Relaxed structures from a DFT study of the aqueous cleavage of the Hf-N bond of Hf(OH)3-NH2 (a cluster model of the oxidised surface of a nitride of Hf) by HF with H3O⁺; 3 further explicit waters, its parts already together

They can include metastable forms and fragments. Learned potentials proposed many of the starting structures.

The reactants' complex (1 F, 15 H, 1 Hf, 1 N and 7 O atoms, charge +1, singlet), relaxed in B3LYP-D4 in a continuum of water:
25
pbc="F F F"
O -0.038 -1.297 2.696
Hf -0.176 -1.155 0.724
O 0.163 -0.701 -1.422
O -1.002 -2.861 0.313
N 1.974 -2.003 0.525
F 0.316 2.851 -0.455
O -2.073 -0.054 0.601
O 0.753 0.842 0.902
O -2.216 2.364 -0.26
O 0.83 1.503 -2.59
H 0.355 -0.725 3.368
H 0.462 0.15 -1.895
H -1.413 -3.672 0.002
H 2.687 -1.284 0.687
H 2.157 -2.389 -0.406
H -0.148 -1.326 -2.094
H -2.863 -0.53 0.298
H 2.16 -2.754 1.198
H -2.149 0.915 0.277
H 1.053 1.123 1.779
H 0.591 1.692 0.337
H -2.618 2.969 0.383
H -1.262 2.649 -0.343
H 0.683 2.126 -1.822
H 1.773 1.567 -2.804

The products' complex (1 F, 15 H, 1 Hf, 1 N and 7 O atoms, charge +1, singlet), relaxed in B3LYP-D4 in a continuum of water:
25
pbc="F F F"
O -1.295 -2.384 -2.292
Hf -1.435 -0.752 -1.119
O -1.192 -1.625 0.757
O -3.433 -0.684 -1.025
N 0.888 -0.865 2.304
F -1.292 0.648 -2.572
O -1.092 1.17 0.09
O 0.863 -0.811 -1.165
O 0.789 2.998 -0.575
O 2.232 0.861 0.401
H -0.481 -2.792 -2.616
H -1.966 -1.899 1.271
H -4.055 -1.169 -0.468
H 0.565 -0.417 3.168
H 1.438 -0.186 1.745
H 1.481 -1.665 2.549
H -1.009 1.085 1.052
H 0.048 -1.193 1.727
H -0.454 1.877 -0.188
H 0.898 3.18 -1.523
H 1.287 -1.683 -1.158
H 1.861 1.725 0.105
H 0.733 3.869 -0.149
H 1.428 -0.21 -0.604
H 3.192 0.922 0.287

An intermediate (1 F, 15 H, 1 Hf, 1 N and 7 O atoms, charge +1, singlet), relaxed in B3LYP-D4 in a continuum of water:
25
pbc="F F F"
O -1.028 -0.305 -1.069
Hf 0.545 1.298 -0.906
O -0.553 2.385 0.419
O 1.119 0.02 0.853
N 1.88 -0.383 -1.931
F 2.253 2.298 -0.765
O -0.058 1.948 -2.638
O 0.692 -2.593 0.68
O -0.879 0.763 2.537
O -1.787 -1.447 1.201
H -1.394 -0.756 -0.252
H 2.642 -0.715 -1.333
H 0.571 0.23 1.65
H 2.318 -0.029 -2.787
H -1.763 -0.163 -1.685
H 1.08 -0.979 0.775
H -1.24 3.014 0.153
H 1.341 -1.211 -2.201
H -0.462 1.984 -3.511
H -0.244 -2.453 0.941
H 1.08 -3.132 1.386
H -0.906 1.51 1.882
H -0.891 1.156 3.422
H -2.703 -1.73 1.344
H -1.615 -0.71 1.834
